Relaxed structures: MgIn2Po4

Films of MgIn2Po4 with (101) faces were cut to different thicknesses. Each has the bulk's composition, and bare surfaces. Indices refer to the conventional cell of the ordered crystal (I-42m). The in-plane lattice was held at the bulk's, and all atoms relaxed.

MgIn2Po4 (I-42m), relaxed in PBEsol:
{"group": "I-42m", "cell": {"a": 6.412, "c": 12.599}, "sites": [["In", "4d", 0, 0.5, 0.25], ["Mg", "2a", 0, 0, 0], ["Po", "8i", 0.2168, 0.2168, 0.3928]]}

MgIn2Po4 (I-42m), relaxed in r2SCAN:
{"group": "I-42m", "cell": {"a": 6.467, "c": 12.956}, "sites": [["In", "4d", 0, 0.5, 0.25], ["Mg", "2a", 0, 0, 0], ["Po", "8i", 0.2241, 0.2241, 0.3889]]}

The (101) surface of MgIn2Po4 (I-42m), 5.7 Å film, relaxed in HSE06:
7
Lattice="7.9191 0.0509 0 -2.66 5.87 0 0 0 17.46" pbc="T T F"
Po 4.304 0.476 6.624
Po 5.41 4.662 7.745
In 5.894 2.003 8.641
Mg 2.604 4.582 8.73
In 2.374 0.407 8.819
Po 0.693 2.525 9.715
Po 4.571 0.597 10.836

The (101) surface of MgIn2Po4 (I-42m), 5.7 Å film, relaxed in PBEsol:
7
Lattice="7.7626 -0.0015 0 -2.646 5.8392 0 0 0 17.46" pbc="T T F"
Po 4.201 0.438 6.611
Po 5.27 4.595 7.686
In 5.774 1.947 8.617
Mg 2.526 4.52 8.73
In 2.319 0.381 8.843
Po 0.661 2.506 9.774
Po 4.491 0.57 10.849

The (101) surface of MgIn2Po4 (I-42m), 5.7 Å film, relaxed in r2SCAN:
7
Lattice="7.9324 0.0459 0 -2.6682 5.8882 0 0 0 17.46" pbc="T T F"
Po 4.298 0.466 6.612
Po 5.411 4.671 7.745
In 5.903 2.003 8.63
Mg 2.604 4.598 8.73
In 2.379 0.406 8.83
Po 0.698 2.535 9.715
Po 4.593 0.6 10.848

The (101) surface of MgIn2Po4 (I-42m), 11.4 Å film, relaxed in HSE06:
14
Lattice="7.9191 0.0509 0 -2.66 5.87 0 0 0 23.1709" pbc="T T F"
Po 4.013 0.397 6.407
Po 5.208 3.882 7.626
In 1.617 0.3 7.804
Mg 2.565 4.82 8.521
Po 1.321 2.417 9.702
In 6.401 2.922 10.122
Po 4.916 0.6 10.939
Po -1.292 4.862 12.232
In 3.902 5.327 13.049
Po 2.372 2.893 13.469
Mg -0.255 3.542 14.65
In 3.768 1.275 15.367
Po 6.627 0.987 15.544
Po -0.544 5.408 16.764

The (101) surface of MgIn2Po4 (I-42m), 11.4 Å film, relaxed in PBEsol:
14
Lattice="7.7626 -0.0015 0 -2.646 5.8392 0 0 0 23.1709" pbc="T T F"
Po 4.019 0.522 6.521
Po 5.083 3.692 7.58
In 1.558 0.267 7.856
Mg 2.539 4.779 8.579
Po 1.335 2.392 9.777
In 6.263 2.863 10.129
Po 4.74 0.577 10.979
Po -1.26 4.896 12.192
In 3.78 5.257 13.041
Po 2.266 2.814 13.394
Mg -0.322 3.483 14.592
In 3.717 1.246 15.314
Po 6.581 0.851 15.591
Po -0.743 5.402 16.65

The (101) surface of MgIn2Po4 (I-42m), 11.4 Å film, relaxed in r2SCAN:
14
Lattice="7.9324 0.0459 0 -2.6682 5.8882 0 0 0 23.1709" pbc="T T F"
Po 4.025 0.39 6.405
Po 5.209 3.886 7.612
In 1.615 0.302 7.793
Mg 2.571 4.829 8.522
Po 1.323 2.427 9.696
In 6.41 2.932 10.117
Po 4.924 0.599 10.934
Po -1.298 4.877 12.237
In 3.901 5.344 13.054
Po 2.37 2.901 13.475
Mg -0.259 3.546 14.649
In 3.775 1.281 15.378
Po 6.643 0.987 15.559
Po -0.548 5.415 16.766

The (101) surface of MgIn2Po4 (I-42m), 17.1 Å film, relaxed in HSE06:
21
Lattice="7.9191 0.0509 0 -2.66 5.87 0 0 0 28.8819" pbc="T T F"
Po 3.971 0.406 6.362
Po 5.207 3.863 7.607
In 1.607 0.287 7.812
Mg 2.548 4.801 8.443
Po 1.296 2.429 9.69
In 6.373 2.897 10.118
Po 4.868 0.556 10.855
Po -1.366 4.886 12.19
In 3.781 5.267 13.004
Po 2.486 2.702 13.487
Mg -0.154 3.471 14.441
Po 6.603 1.03 15.395
In 3.82 1.747 15.878
Po -0.419 5.315 16.692
Po 3.985 3.694 18.026
In 1.234 4.105 18.763
Po -0.327 1.693 19.192
Mg 4.984 2.367 20.439
In 1.079 0.047 21.07
Po 1.276 5.619 21.275
Po 4.69 4.27 22.52

The (101) surface of MgIn2Po4 (I-42m), 17.1 Å film, relaxed in PBEsol:
21
Lattice="7.7626 -0.0015 0 -2.646 5.8392 0 0 0 28.8819" pbc="T T F"
Po 3.997 0.568 6.499
Po 5.124 3.68 7.6
In 1.594 0.258 7.938
Mg 2.554 4.773 8.496
Po 1.336 2.443 9.8
In 6.254 2.843 10.178
Po 4.723 0.518 10.902
Po -1.315 4.937 12.189
In 3.678 5.205 13.027
Po 2.422 2.608 13.431
Mg -0.177 3.449 14.441
Po 6.506 0.939 15.451
In 3.725 1.707 15.855
Po -0.545 5.286 16.693
Po 3.914 3.67 17.98
In 1.156 4.052 18.704
Po -0.417 1.648 19.082
Mg 4.791 2.267 20.385
In 1.056 0.014 20.944
Po 1.272 5.454 21.282
Po 4.355 4.249 22.383

The (101) surface of MgIn2Po4 (I-42m), 17.1 Å film, relaxed in r2SCAN:
21
Lattice="7.9324 0.0459 0 -2.6682 5.8882 0 0 0 28.8819" pbc="T T F"
Po 3.987 0.402 6.349
Po 5.213 3.866 7.586
In 1.61 0.288 7.795
Mg 2.558 4.811 8.432
Po 1.304 2.442 9.673
In 6.386 2.905 10.108
Po 4.881 0.553 10.841
Po -1.368 4.904 12.187
In 3.783 5.283 13.001
Po 2.483 2.711 13.485
Mg -0.158 3.484 14.441
Po 6.615 1.035 15.397
In 3.823 1.752 15.881
Po -0.428 5.329 16.695
Po 3.988 3.697 18.04
In 1.227 4.116 18.774
Po -0.338 1.697 19.209
Mg 4.985 2.363 20.449
In 1.079 0.048 21.087
Po 1.278 5.632 21.296
Po 4.69 4.269 22.532
